Relaxed structures: Ta7Ir6

In Ta7Ir6, one Ta atom in 28 (15-fold site) was replaced by Zr or W. All runs used one cell of 52 atoms, in which the atoms and the lattice relaxed.

Ta7Ir6 (R-3m), relaxed in HSE06:
{"group": "R-3m", "cell": {"a": 5.25, "c": 26.636}, "sites": [["Ir", "18h", 0.0049, 0.5025, 0.4126], ["Ta", "3a", 0, 0, 0], ["Ta", "6c", 0, 0, 0.1663], ["Ta", "6c", 0, 0, 0.3461], ["Ta", "6c", 0, 0, 0.4502]]}

Ta7Ir6 (R-3m), relaxed in HISS:
{"group": "R-3m", "cell": {"a": 5.24, "c": 26.523}, "sites": [["Ir", "18h", 0.0049, 0.5025, 0.4125], ["Ta", "3a", 0, 0, 0], ["Ta", "6c", 0, 0, 0.1662], ["Ta", "6c", 0, 0, 0.3462], ["Ta", "6c", 0, 0, 0.4501]]}

Zr substituting for Ta (15-fold site) in Ta7Ir6 (R-3m), 1 in 28, relaxed in r2SCAN:
{"group": "R3m", "cell": {"a": 10.521, "c": 26.801}, "sites": [["Ir", "9b", 0.0826, 0.1652, 0.2552], ["Ir", "9b", 0.0851, 0.1701, 0.0776], ["Ir", "9b", 0.1642, 0.0821, 0.7461], ["Ir", "9b", 0.1693, 0.0846, 0.9206], ["Ir", "18c", 0.0026, 0.2515, 0.5874], ["Ir", "18c", 0.0843, 0.4152, 0.0793], ["Ta", "3a", 0, 0, 0.3462], ["Ta", "3a", 0, 0, 0.4507], ["Ta", "3a", 0, 0, 0.5494], ["Ta", "3a", 0, 0, 0.6538], ["Ta", "3a", 0, 0, 0.8338], ["Ta", "3a", 0, 0, 0.9995], ["Ta", "9b", 0.0002, 0.5001, 0.166], ["Ta", "9b", 0.0014, 0.5007, 0.4503], ["Ta", "9b", 0.0022, 0.5011, 0.5497], ["Ta", "9b", 0.1669, 0.3337, 0.6794], ["Ta", "9b", 0.1671, 0.3342, 0.3335], ["Ta", "9b", 0.1674, 0.3348, 0.9875], ["Ta", "9b", 0.1699, 0.3398, 0.1673], ["Zr", "3a", 0, 0, 0.1665]]}

Zr substituting for Ta (15-fold site) in Ta7Ir6 (R-3m), 1 in 28, relaxed in PBEsol:
{"group": "R3m", "cell": {"a": 10.464, "c": 26.73}, "sites": [["Ir", "9b", 0.0826, 0.1651, 0.2551], ["Ir", "9b", 0.085, 0.17, 0.0778], ["Ir", "9b", 0.1643, 0.0821, 0.7461], ["Ir", "9b", 0.1692, 0.0846, 0.9205], ["Ir", "18c", 0.0025, 0.2514, 0.5874], ["Ir", "18c", 0.0843, 0.4153, 0.0794], ["Ta", "3a", 0, 0, 0.3464], ["Ta", "3a", 0, 0, 0.4508], ["Ta", "3a", 0, 0, 0.5493], ["Ta", "3a", 0, 0, 0.6536], ["Ta", "3a", 0, 0, 0.8337], ["Ta", "3a", 0, 0, 0.9995], ["Ta", "9b", 0.0001, 0.5, 0.1661], ["Ta", "9b", 0.0012, 0.5006, 0.4504], ["Ta", "9b", 0.0018, 0.5009, 0.5496], ["Ta", "9b", 0.1668, 0.3336, 0.6796], ["Ta", "9b", 0.167, 0.334, 0.3335], ["Ta", "9b", 0.1673, 0.3345, 0.9873], ["Ta", "9b", 0.1695, 0.3389, 0.1672], ["Zr", "3a", 0, 0, 0.1665]]}

Zr substituting for Ta (15-fold site) in Ta7Ir6 (R-3m), 1 in 28, relaxed in HSE06:
{"group": "R3m", "cell": {"a": 10.513, "c": 26.675}, "sites": [["Ir", "9b", 0.0827, 0.1653, 0.2551], ["Ir", "9b", 0.085, 0.17, 0.0777], ["Ir", "9b", 0.1643, 0.0821, 0.7461], ["Ir", "9b", 0.1693, 0.0846, 0.9206], ["Ir", "18c", 0.0026, 0.2516, 0.5874], ["Ir", "18c", 0.0842, 0.4151, 0.0793], ["Ta", "3a", 0, 0, 0.3458], ["Ta", "3a", 0, 0, 0.4502], ["Ta", "3a", 0, 0, 0.5497], ["Ta", "3a", 0, 0, 0.654], ["Ta", "3a", 0, 0, 0.8336], ["Ta", "3a", 0, 0, 0.9996], ["Ta", "9b", 0.0003, 0.5002, 0.1662], ["Ta", "9b", 0.0015, 0.5007, 0.4499], ["Ta", "9b", 0.0027, 0.5013, 0.5501], ["Ta", "9b", 0.1669, 0.3339, 0.6793], ["Ta", "9b", 0.1671, 0.3342, 0.3335], ["Ta", "9b", 0.1675, 0.335, 0.9877], ["Ta", "9b", 0.1702, 0.3404, 0.1672], ["Zr", "3a", 0, 0, 0.1667]]}

Zr substituting for Ta (15-fold site) in Ta7Ir6 (R-3m), 1 in 28, relaxed in HISS:
{"group": "R3m", "cell": {"a": 10.496, "c": 26.562}, "sites": [["Ir", "9b", 0.0827, 0.1654, 0.2552], ["Ir", "9b", 0.085, 0.17, 0.0776], ["Ir", "9b", 0.1643, 0.0822, 0.746], ["Ir", "9b", 0.1693, 0.0846, 0.9207], ["Ir", "18c", 0.0026, 0.2518, 0.5875], ["Ir", "18c", 0.0841, 0.415, 0.0792], ["Ta", "3a", 0, 0, 0.3458], ["Ta", "3a", 0, 0, 0.4501], ["Ta", "3a", 0, 0, 0.5499], ["Ta", "3a", 0, 0, 0.654], ["Ta", "3a", 0, 0, 0.8336], ["Ta", "3a", 0, 0, 0.9996], ["Ta", "9b", 0.0006, 0.5003, 0.1661], ["Ta", "9b", 0.0015, 0.5008, 0.4498], ["Ta", "9b", 0.0031, 0.5015, 0.5502], ["Ta", "9b", 0.1669, 0.3338, 0.6794], ["Ta", "9b", 0.1672, 0.3343, 0.3335], ["Ta", "9b", 0.1676, 0.3352, 0.9876], ["Ta", "9b", 0.1706, 0.3412, 0.1673], ["Zr", "3a", 0, 0, 0.1668]]}

W substituting for Ta (15-fold site) in Ta7Ir6 (R-3m), 1 in 28, relaxed in r2SCAN:
{"group": "R3m", "cell": {"a": 10.499, "c": 26.744}, "sites": [["Ir", "9b", 0.0821, 0.1641, 0.254], ["Ir", "9b", 0.0846, 0.1693, 0.0791], ["Ir", "9b", 0.1633, 0.0817, 0.7457], ["Ir", "9b", 0.1684, 0.0842, 0.9203], ["Ir", "18c", 0.0026, 0.2513, 0.5875], ["Ir", "18c", 0.0846, 0.4156, 0.0794], ["Ta", "3a", 0, 0, 0.166], ["Ta", "3a", 0, 0, 0.346], ["Ta", "3a", 0, 0, 0.4506], ["Ta", "3a", 0, 0, 0.5496], ["Ta", "3a", 0, 0, 0.6542], ["Ta", "3a", 0, 0, 0.9999], ["Ta", "9b", 0.0004, 0.5002, 0], ["Ta", "9b", 0.0008, 0.5004, 0.5493], ["Ta", "9b", 0.001, 0.5005, 0.4506], ["Ta", "9b", 0.1667, 0.3334, 0.1673], ["Ta", "9b", 0.1672, 0.3344, 0.9871], ["Ta", "9b", 0.1672, 0.3344, 0.6797], ["Ta", "9b", 0.1693, 0.3387, 0.4994], ["W", "3a", 0, 0, 0.8342]]}

W substituting for Ta (15-fold site) in Ta7Ir6 (R-3m), 1 in 28, relaxed in PBEsol:
{"group": "R3m", "cell": {"a": 10.444, "c": 26.677}, "sites": [["Ir", "9b", 0.0821, 0.1642, 0.254], ["Ir", "9b", 0.0846, 0.1692, 0.0792], ["Ir", "9b", 0.1634, 0.0817, 0.7459], ["Ir", "9b", 0.1684, 0.0842, 0.9202], ["Ir", "18c", 0.0026, 0.2513, 0.5874], ["Ir", "18c", 0.0846, 0.4156, 0.0795], ["Ta", "3a", 0, 0, 0.1661], ["Ta", "3a", 0, 0, 0.3462], ["Ta", "3a", 0, 0, 0.4507], ["Ta", "3a", 0, 0, 0.5495], ["Ta", "3a", 0, 0, 0.6541], ["Ta", "3a", 0, 0, 0.9999], ["Ta", "9b", 0.0003, 0.5002, 0], ["Ta", "9b", 0.0007, 0.5004, 0.5492], ["Ta", "9b", 0.0009, 0.5004, 0.4507], ["Ta", "9b", 0.1668, 0.3335, 0.1673], ["Ta", "9b", 0.1671, 0.3342, 0.987], ["Ta", "9b", 0.1671, 0.3343, 0.6799], ["Ta", "9b", 0.1692, 0.3383, 0.4994], ["W", "3a", 0, 0, 0.8341]]}

W substituting for Ta (15-fold site) in Ta7Ir6 (R-3m), 1 in 28, relaxed in HSE06:
{"group": "R3m", "cell": {"a": 10.49, "c": 26.623}, "sites": [["Ir", "9b", 0.0816, 0.1632, 0.2545], ["Ir", "9b", 0.0841, 0.1682, 0.0796], ["Ir", "9b", 0.1641, 0.0821, 0.746], ["Ir", "9b", 0.1693, 0.0846, 0.9208], ["Ir", "18c", 0.0024, 0.251, 0.5872], ["Ir", "18c", 0.0847, 0.4154, 0.0792], ["Ta", "3a", 0, 0, 0.0001], ["Ta", "3a", 0, 0, 0.3455], ["Ta", "3a", 0, 0, 0.45], ["Ta", "3a", 0, 0, 0.5497], ["Ta", "3a", 0, 0, 0.6541], ["Ta", "3a", 0, 0, 0.8339], ["Ta", "9b", 0.0012, 0.5006, 0.6537], ["Ta", "9b", 0.0013, 0.5007, 0.3461], ["Ta", "9b", 0.0061, 0.503, 0.8338], ["Ta", "9b", 0.1667, 0.3333, 0.4995], ["Ta", "9b", 0.167, 0.3339, 0.3333], ["Ta", "9b", 0.1672, 0.3344, 0.7837], ["Ta", "9b", 0.1673, 0.3346, 0.883], ["W", "3a", 0, 0, 0.166]]}

W substituting for Ta (15-fold site) in Ta7Ir6 (R-3m), 1 in 28, relaxed in HISS:
{"group": "R3m", "cell": {"a": 10.469, "c": 26.513}, "sites": [["Ir", "9b", 0.0816, 0.1632, 0.2548], ["Ir", "9b", 0.0841, 0.1681, 0.0795], ["Ir", "9b", 0.1641, 0.0821, 0.7459], ["Ir", "9b", 0.1692, 0.0846, 0.9209], ["Ir", "18c", 0.0023, 0.2509, 0.5873], ["Ir", "18c", 0.0848, 0.4154, 0.0791], ["Ta", "3a", 0, 0, 0], ["Ta", "3a", 0, 0, 0.3457], ["Ta", "3a", 0, 0, 0.45], ["Ta", "3a", 0, 0, 0.5498], ["Ta", "3a", 0, 0, 0.6539], ["Ta", "3a", 0, 0, 0.8339], ["Ta", "9b", 0.001, 0.5005, 0.6535], ["Ta", "9b", 0.0013, 0.5006, 0.3463], ["Ta", "9b", 0.0064, 0.5032, 0.8339], ["Ta", "9b", 0.1668, 0.3335, 0.4995], ["Ta", "9b", 0.167, 0.3341, 0.3333], ["Ta", "9b", 0.1672, 0.3345, 0.7836], ["Ta", "9b", 0.1674, 0.3347, 0.8831], ["W", "3a", 0, 0, 0.1659]]}
